Relaxed structures from a DFT study of an N vacancy near the interface of SiO2 on GaN(1-100)

They can include metastable forms and reference structures, such as a clean host or a free molecule. Learned potentials proposed many of the starting structures, and made any amorphous part.

A periodic cell (Ga160H8N159O140Si70, charge +2, net moment 1 μB), relaxed in HSE06:
537
Lattice="12.7344 10.3688 0 -12.7344 10.3688 0 -0.7418 0.9081 25.2844" pbc="T T T"
N -1.824 4.688 0.426
O 1.505 10.07 0.389
N -1.833 15.069 0.395
Ga -1.815 2.712 0.605
N 4.581 4.814 0.636
Ga 1.416 7.816 0.562
N -1.849 9.858 0.629
N -11.248 10.036 0.603
Ga -1.822 13.103 0.563
Ga 1.422 13.153 0.628
N 1.409 15.1 0.641
N 4.593 15.202 0.622
Ga 1.409 18.415 0.602
Ga 1.422 2.763 0.713
N -5.002 4.606 0.696
N 1.411 4.726 0.695
Ga -1.782 7.896 0.656
Ga -4.982 8.009 0.688
Ga 7.753 8.006 0.697
N 10.869 9.888 0.653
N -5.019 14.97 0.685
Ga -1.789 18.305 0.661
Ga 4.569 8.028 0.821
Ga -8.166 8.054 0.805
N -8.084 10.007 0.818
N 4.632 9.99 0.797
Ga -8.12 13.222 0.812
Ga 4.62 13.253 0.779
N -5.006 9.982 0.883
N 7.713 9.976 0.898
Ga -4.983 13.053 0.917
Ga 7.747 13.061 0.931
Ga -0.195 0.227 1.506
Ga -0.252 5.374 1.499
Ga -0.29 10.624 1.518
N -0.192 12.538 1.534
Ga -3.39 15.726 1.537
Ga -0.237 15.791 1.454
N -0.211 2.178 1.586
Ga -3.385 5.349 1.553
Ga 2.993 5.439 1.626
N -3.372 7.301 1.615
N -0.181 7.342 1.611
N 2.984 12.588 1.642
Ga 2.98 15.846 1.581
N -3.383 17.674 1.624
N -0.169 17.739 1.583
Ga -6.547 5.423 1.652
Ga 6.184 5.408 1.658
N -6.554 7.365 1.681
N 2.947 7.401 1.703
N 6.172 7.355 1.686
Ga -9.722 10.635 1.693
Ga -3.379 10.575 1.715
Ga 9.363 10.573 1.726
Ga 3.067 10.674 1.678
N -3.301 12.517 1.705
N 9.411 12.517 1.722
N -9.727 12.587 1.694
N 2.935 17.784 1.667
Ga -6.56 10.624 1.828
Ga 6.172 10.629 1.829
N -6.589 12.562 1.824
N 6.119 12.566 1.815
N -0.178 9.958 3.338
N -0.219 15.145 3.327
Ga -0.213 2.804 3.432
N -3.374 4.767 3.42
N -0.218 4.77 3.366
Ga -0.187 7.987 3.443
N 2.961 9.975 3.449
Ga -0.206 13.192 3.4
N -3.377 15.135 3.405
N 2.981 15.169 3.414
Ga -0.19 18.367 3.424
N -0.194 20.331 3.377
Ga -3.355 2.812 3.523
Ga 2.984 2.835 3.518
N 2.983 4.795 3.452
Ga -9.779 8.016 3.5
Ga -6.561 7.991 3.524
Ga -3.37 7.959 3.464
Ga 2.952 8.011 3.525
Ga 6.17 7.987 3.529
Ga 9.36 7.962 3.468
N -3.362 9.92 3.509
N 9.359 9.921 3.523
N -9.751 9.972 3.498
Ga -3.347 13.184 3.508
Ga 2.974 13.221 3.485
N -6.572 15.16 3.492
N 6.165 15.162 3.486
N -6.565 9.941 3.599
N 6.152 9.94 3.595
Ga -6.565 13.208 3.603
Ga 6.158 13.214 3.597
Ga -1.779 15.781 4.336
Ga 1.363 15.791 4.33
N -1.768 2.171 4.412
N 1.371 2.194 4.384
Ga -4.956 5.413 4.393
Ga -1.781 5.408 4.359
Ga 1.363 5.413 4.358
Ga 4.562 5.431 4.413
N -8.18 7.379 4.418
N -4.955 7.359 4.415
N -1.765 7.362 4.39
N 1.368 7.371 4.422
N 4.551 7.381 4.43
N 7.772 7.358 4.419
Ga -11.366 10.606 4.374
Ga -1.763 10.586 4.378
Ga 1.367 10.619 4.363
Ga 4.55 10.611 4.448
Ga 10.972 10.581 4.384
N -4.937 12.548 4.438
N -1.751 12.54 4.388
N 7.778 12.548 4.438
N 1.369 12.568 4.359
N 4.539 12.562 4.435
Ga -4.954 15.781 4.391
Ga 4.558 15.804 4.394
N -1.767 17.729 4.382
N 1.368 17.74 4.406
Ga -8.176 10.605 4.457
Ga -4.949 10.588 4.451
Ga 7.778 10.588 4.452
N -8.175 12.561 4.456
Ga -1.788 2.822 6.242
Ga 1.371 2.827 6.226
N -4.965 4.779 6.229
N -1.79 4.78 6.205
N 1.371 4.785 6.202
N 4.566 4.789 6.244
Ga -1.77 8 6.241
N -11.357 9.967 6.211
N -1.768 9.956 6.21
N 1.376 9.968 6.194
N 10.957 9.956 6.221
Ga -1.782 13.193 6.226
Ga 1.371 13.201 6.21
N -4.966 15.148 6.228
N -1.789 15.148 6.185
N 1.371 15.154 6.177
N 4.565 15.157 6.226
Ga -1.772 18.37 6.233
Ga 1.379 18.38 6.248
Ga -8.178 8.011 6.265
Ga -4.965 8.002 6.259
Ga 1.378 8.011 6.264
Ga 4.554 8.01 6.277
Ga 7.765 8.002 6.261
N -8.177 9.961 6.269
N -4.962 9.955 6.269
N 4.545 9.963 6.257
N 7.762 9.955 6.269
Ga -8.17 13.202 6.276
Ga -4.956 13.193 6.267
Ga 4.557 13.205 6.262
Ga 7.771 13.193 6.268
Ga 2.958 5.426 7.148
N -9.774 12.56 7.146
N -0.204 12.555 7.143
N 2.955 12.56 7.134
Ga -3.369 15.784 7.148
Ga -0.21 15.791 7.138
Ga 2.958 15.797 7.13
Ga 6.17 15.791 7.147
N -0.208 2.187 7.156
Ga -3.372 5.414 7.159
Ga -0.211 5.42 7.159
N -6.576 7.373 7.162
N -3.359 7.368 7.158
N -0.192 7.375 7.209
N 2.96 7.381 7.208
N 6.155 7.373 7.17
Ga -9.777 10.603 7.161
Ga -6.573 10.601 7.161
Ga -3.36 10.599 7.154
Ga -0.196 10.601 7.153
Ga 2.953 10.606 7.158
Ga 6.154 10.602 7.156
Ga 9.368 10.598 7.156
N -6.559 12.559 7.16
N -3.363 12.555 7.171
N 6.163 12.559 7.152
N 9.36 12.556 7.178
Ga -6.562 15.79 7.155
N -3.363 17.736 7.153
N -0.192 17.742 7.196
N 2.961 17.749 7.194
Ga -0.199 20.968 7.157
Ga -0.22 2.833 8.985
N -3.376 4.782 8.999
N -0.217 4.792 9
N 2.955 4.795 8.978
Ga -6.585 8.013 9.005
Ga -3.356 8.012 8.992
Ga 6.144 8.013 9.011
N -9.773 9.969 8.987
N -6.582 9.963 8.981
N -3.373 9.968 8.982
N -0.197 9.963 8.983
N 2.957 9.968 8.984
N 6.144 9.963 8.975
N 9.355 9.969 8.985
Ga -9.771 13.204 8.97
Ga -6.564 13.206 8.991
Ga -3.385 13.2 9.014
Ga -0.218 13.202 8.973
Ga 2.963 13.203 8.961
Ga 6.167 13.206 8.986
Ga 9.346 13.2 9.02
N -6.565 15.16 8.992
N -3.378 15.15 8.989
N -0.217 15.158 8.979
N 2.957 15.16 8.96
N 6.173 15.159 8.985
Ga -3.363 18.381 8.987
N -0.201 20.332 8.987
Ga -0.175 8.014 9.066
Ga 2.959 8.023 9.069
Ga -0.176 18.383 9.052
Ga 2.962 18.392 9.054
N -1.798 2.201 9.939
N 1.373 2.18 9.863
Ga -4.964 5.404 9.933
Ga 4.558 5.441 9.882
Ga 1.373 5.456 9.921
N -4.963 7.358 9.861
N 7.764 7.358 9.864
Ga -11.351 10.582 9.934
Ga -8.179 10.593 9.905
Ga -4.989 10.621 9.871
Ga -1.783 10.607 9.904
Ga 1.383 10.58 9.935
Ga 4.552 10.592 9.902
Ga 7.738 10.621 9.868
Ga 10.949 10.608 9.904
N 1.373 12.545 9.854
N -8.166 12.556 9.864
N -4.987 12.578 9.943
N -1.794 12.567 9.932
N 4.567 12.553 9.86
N 7.74 12.578 9.944
Ga -4.964 15.773 9.93
Ga -1.801 15.781 9.941
Ga 1.374 15.823 9.898
Ga 4.56 15.808 9.869
N -1.779 17.735 9.944
Ga -1.802 5.411 9.96
N -8.179 7.389 9.975
N -1.774 7.366 9.962
N 4.552 7.392 9.992
N 1.404 7.402 10.093
N 1.405 17.767 10.071
Ga 1.375 2.879 11.641
Ga -4.955 8.035 11.647
Ga 7.764 8.036 11.65
Ga 1.378 13.242 11.631
N 1.361 4.846 11.734
N 4.553 4.814 11.687
N -8.201 9.961 11.723
N -5.007 9.98 11.671
N -1.782 9.955 11.718
N 4.532 9.962 11.721
N 7.717 9.98 11.667
N 10.95 9.956 11.718
Ga -8.188 13.222 11.662
Ga 4.553 13.216 11.66
N 1.362 15.203 11.707
N 4.561 15.172 11.67
Ga -1.793 2.851 11.778
N -4.95 4.777 11.791
N -1.828 4.802 11.815
Ga -8.154 8.026 11.841
Ga -1.771 8.007 11.786
N -11.347 9.936 11.755
N 1.387 9.937 11.763
Ga -5.021 13.204 11.805
Ga -1.795 13.221 11.769
Ga 7.713 13.204 11.806
N -4.953 15.148 11.788
N -1.831 15.168 11.795
Ga -1.779 18.378 11.765
Ga 4.573 8.03 11.863
Ga 1.411 8.02 12.034
Ga 1.413 18.385 12.007
N -9.788 12.607 12.522
N 2.948 12.594 12.516
N -0.163 2.154 12.613
N -6.479 7.335 12.607
N 6.242 7.339 12.634
Ga -3.406 10.582 12.59
Ga 9.326 10.584 12.582
N -3.396 12.517 12.631
N -0.165 12.524 12.609
N 9.336 12.517 12.631
Ga 6.145 15.747 12.647
Ga 2.984 15.782 12.645
N -3.418 17.798 12.643
Ga 2.985 5.423 12.68
N -3.407 7.422 12.656
Ga -6.599 10.55 12.658
Ga -9.773 10.621 12.714
Ga -0.205 10.559 12.68
Ga 2.966 10.618 12.713
Ga 6.134 10.555 12.656
N -6.648 12.516 12.709
N 6.09 12.514 12.719
Ga -6.587 15.749 12.651
Ga -0.213 15.743 12.736
Ga -0.201 20.918 12.687
Ga -3.402 5.44 12.814
Ga -0.216 5.376 12.766
Ga -3.399 15.819 12.791
N -0.233 7.337 12.949
N -0.244 17.695 12.891
N 3.105 17.737 13.097
N 3.098 7.391 13.152
H -3.37 12.792 13.613
H 9.362 12.784 13.615
O 2.877 14.817 14.143
Si 0.031 2.764 14.246
O 2.869 4.455 14.176
O -6.632 9.541 14.179
O 6.077 9.562 14.187
O -3.543 9.771 14.187
O 9.162 9.781 14.179
H -9.847 10.287 14.196
H 2.915 10.26 14.195
Si 0.042 13.144 14.235
Si -9.849 13.238 14.166
Si 2.892 13.235 14.154
O -0.187 14.72 14.241
O -6.764 14.783 14.178
O 5.98 14.778 14.174
Si -3.517 18.558 14.249
O -0.202 4.343 14.265
Si -6.356 7.972 14.251
Si 6.369 7.996 14.269
Si -3.507 8.178 14.26
O -0.248 9.657 14.27
Si -6.99 13.211 14.311
Si 5.751 13.21 14.322
O -0.225 19.982 14.257
Si -0.587 8.122 14.541
Si -0.585 18.446 14.496
O -3.351 5.054 14.602
O -3.33 15.433 14.573
O 1.5 2.307 14.788
O -8.469 12.729 14.814
O 1.507 12.673 14.782
O 4.267 12.724 14.814
O -7.518 7.085 14.939
Si 3.616 7.528 14.941
O -4.901 7.616 14.893
O 7.826 7.628 14.894
Si 3.639 17.849 14.875
O -2.128 18.128 14.927
O -1.095 1.922 15.04
O 5.195 7.161 15.004
O -2.12 7.748 14.956
O -1.079 12.327 15.064
O -6.072 12.512 15.404
O 6.657 12.536 15.445
O -9.05 8.912 15.676
O 0.166 17.744 15.732
O 0.184 7.568 15.85
O 3.61 8.937 15.83
O 2.86 16.812 15.833
O 2.86 6.469 15.9
Si -3.448 15.117 16.138
Si -3.448 4.712 16.165
O -2.446 3.508 16.549
O -4.892 14.515 16.498
Si -1.434 2.286 16.57
Si -1.401 12.743 16.58
O -2.419 13.95 16.569
O 7.824 14.538 16.563
Si -5.492 13.066 16.794
Si 7.201 13.097 16.851
O -4.503 11.845 17.106
O 8.164 11.883 17.227
O -3.209 16.279 17.232
O -0.067 2.739 17.281
O -3.156 5.855 17.273
Si -8.848 9.162 17.279
O -0.028 13.246 17.267
Si 0.09 17.936 17.348
Si 3.816 9.135 17.43
O 10.702 11.383 17.359
O -1.952 11.477 17.422
Si 2.723 6.376 17.515
Si 0.08 7.54 17.466
Si 2.782 16.782 17.459
O -9.958 10.283 17.644
O 0.389 19.506 17.575
O 1.16 6.429 17.933
O 1.238 16.942 17.912
O -9.109 7.704 17.957
O 0.5 9.022 17.989
O -7.467 9.648 18
O 2.789 10.296 17.961
O -6.469 13.304 18.04
O 3.391 7.734 18.122
O 5.227 9.52 18.141
O 6.191 13.324 18.078
O -1.268 17.628 18.14
O 3.442 5.109 18.197
O -1.306 7.288 18.205
Si -3.391 11.478 18.168
Si 9.336 11.496 18.216
O 3.393 15.454 18.15
Si -11.31 9.969 18.473
Si -2.661 6.526 18.642
Si -2.659 16.95 18.583
Si 1.378 10.126 18.686
Si 0.415 2.487 18.794
O -3.669 10.05 18.797
Si 0.322 13.034 18.816
O 8.985 10.115 18.897
O 1.68 3.404 19.006
O -11.965 11.311 19.031
O 0.622 11.458 19.052
O -3.804 17.962 19.095
O -3.807 7.529 19.171
O 1.59 13.88 19.195
Si 3.092 4.006 19.341
O -3.402 12.657 19.282
O 9.486 12.678 19.31
O 4.082 13.182 19.441
Si 3.068 14.429 19.363
Si 5.672 12.942 19.544
Si -6.974 12.95 19.518
O -8.558 13.208 19.452
Si -7.117 9.884 19.588
Si 5.647 9.836 19.693
O 1.836 19.379 19.682
O -0.714 2.944 19.836
Si -4.198 8.936 19.823
O -6.671 11.413 19.846
O -0.896 13.443 19.766
O -2.309 5.604 19.946
Si 8.57 8.937 19.884
O 5.962 11.394 19.877
O -2.371 16.03 19.91
O -5.803 9.017 20.023
O 6.955 9.002 20.146
O 1.701 9.601 20.295
Si -2.097 2.405 20.444
Si -2.263 12.886 20.4
O -8.428 9.616 20.515
O 4.356 9.524 20.697
O -6.296 13.838 20.699
O 3.002 4.669 20.811
Si -9.809 8.808 20.834
O 6.356 13.788 20.751
O 3.117 15.101 20.816
O 3.198 7.211 20.865
O 3.363 17.648 20.926
O 10.882 11.276 20.957
O -1.945 11.424 20.985
Si 3.016 8.758 21.088
O -4.563 5.302 21.154
O 5.377 5.808 21.211
O 9.456 9.076 21.243
O -3.347 9.166 21.215
O -4.648 15.855 21.152
O 5.495 16.197 21.235
Si -2.965 5.064 21.334
Si -3.054 15.555 21.302
O -2.618 3.494 21.51
Si 3.789 5.851 21.523
O -0.675 9.174 21.471
O -2.807 13.958 21.458
Si -6.082 15.206 21.523
Si 6.695 15.153 21.549
Si 3.9 16.291 21.532
Si -2.084 10.02 21.74
Si 0.78 9.723 21.835
O -0.649 19.367 21.779
Si -1.996 20.282 21.804
O -10.652 9.173 22.149
O 2.06 8.915 22.421
O -2.377 5.76 22.712
O 0.505 11.029 22.737
O -2.418 16.187 22.681
Si 0.605 19.67 22.794
O 3.417 5.823 23.103
O -12.394 10.886 23.123
O -6.061 15.065 23.143
O 3.508 16.173 23.109
O 6.74 15.063 23.174
O -2.082 10.421 23.302
O 10.559 10.429 23.317
O -4.458 11.012 23.812
O 8.24 11.04 23.83
O 2.696 11.209 23.775
O -10.075 11.279 23.848
O -7.263 11.081 23.879
O 5.46 11.054 23.874
O -4.425 6.635 23.977
O -4.479 16.982 23.952
Si -2.822 6.45 24.116
O -7.076 6.827 24.135
O 5.603 6.806 24.119
Si 1.175 11.664 24.085
Si -2.871 16.854 24.095
Si -5.847 16.224 24.245
O 0.569 18.804 24.152
Si -5.801 5.871 24.256
Si -2.934 11.382 24.274
Si 9.772 11.401 24.294
Si -11.609 11.664 24.266
O 0.814 13.19 24.296
O -2.63 2.596 24.374
O 0.818 2.858 24.379
Si 4.023 6.594 24.383
O -2.174 7.886 24.375
O -2.569 12.936 24.353
Si 4.067 16.998 24.366
O -2.304 18.304 24.376
O -9.232 8.103 24.522
O 3.441 8.067 24.549
H -5.673 8.739 24.456
H 7.021 8.722 24.466
Si -5.821 11.529 24.522
Si 6.89 11.528 24.543
Si -8.666 11.67 24.496
Si 4.074 11.653 24.484
O 4.05 13.241 24.527
O -8.603 13.264 24.546
O -5.688 13.101 24.632
O 6.935 13.1 24.655
H 0.706 5.911 24.999
H 0.699 16.367 24.968
